Relaxed crystal structures

Pt2CuB (R3m), relaxed in r2SCAN:
{"group": "R3m", "cell": {"a": 2.903, "c": 20.948}, "sites": [["Pt", "3a", 0, 0, 0.0663], ["Pt", "3a", 0, 0, 0.9319], ["Cu", "3a", 0, 0, 0.4993], ["B", "3a", 0, 0, 0.6653]]}

PtCuSb (F-43m), relaxed in r2SCAN:
{"group": "F-43m", "cell": {"a": 6.095}, "sites": [["Pt", "4c", 0.25, 0.25, 0.25], ["Cu", "4b", 0.5, 0.5, 0.5], ["Sb", "4a", 0, 0, 0]]}

PtCuAl2 (Fm-3m), relaxed in r2SCAN:
{"group": "Fm-3m", "cell": {"a": 6.032}, "sites": [["Pt", "4a", 0, 0, 0], ["Cu", "4b", 0.5, 0.5, 0.5], ["Al", "8c", 0.25, 0.25, 0.25]]}

PtCuSi (F-43m), relaxed in r2SCAN:
{"group": "F-43m", "cell": {"a": 5.722}, "sites": [["Pt", "4c", 0.25, 0.25, 0.25], ["Cu", "4b", 0.5, 0.5, 0.5], ["Si", "4a", 0, 0, 0]]}

PtCuBe2 (I4/mmm), relaxed in PBEsol:
{"group": "I4/mmm", "cell": {"a": 3.819, "c": 11.491}, "sites": [["Pt", "4e", 0, 0, 0.1248], ["Cu", "4e", 0, 0, 0.3705], ["Be", "4c", 0, 0.5, 0], ["Be", "4d", 0, 0.5, 0.25]]}

Mg2PtCu (Fm-3m), relaxed in PBEsol:
{"group": "Fm-3m", "cell": {"a": 6.243}, "sites": [["Pt", "4a", 0, 0, 0], ["Cu", "4b", 0.5, 0.5, 0.5], ["Mg", "8c", 0.25, 0.25, 0.25]]}

PtCuBe2 (P4/mmm), relaxed in PBEsol:
{"group": "P4/mmm", "cell": {"a": 3.925, "c": 2.723}, "sites": [["Pt", "1a", 0, 0, 0], ["Cu", "1c", 0.5, 0.5, 0], ["Be", "2e", 0, 0.5, 0.5]]}

PtCuBe (Cmcm), relaxed in r2SCAN:
{"group": "Cmcm", "cell": {"a": 3.763, "b": 9.677, "c": 3.807}, "sites": [["Pt", "4c", 0, 0.1087, 0.25], ["Cu", "4c", 0, 0.4027, 0.25], ["Be", "4c", 0, 0.7503, 0.25]]}

PtCuBe2 (I4/mmm), relaxed in r2SCAN:
{"group": "I4/mmm", "cell": {"a": 3.834, "c": 11.573}, "sites": [["Pt", "4e", 0, 0, 0.1255], ["Cu", "4e", 0, 0, 0.3715], ["Be", "4c", 0, 0.5, 0], ["Be", "4d", 0, 0.5, 0.25]]}
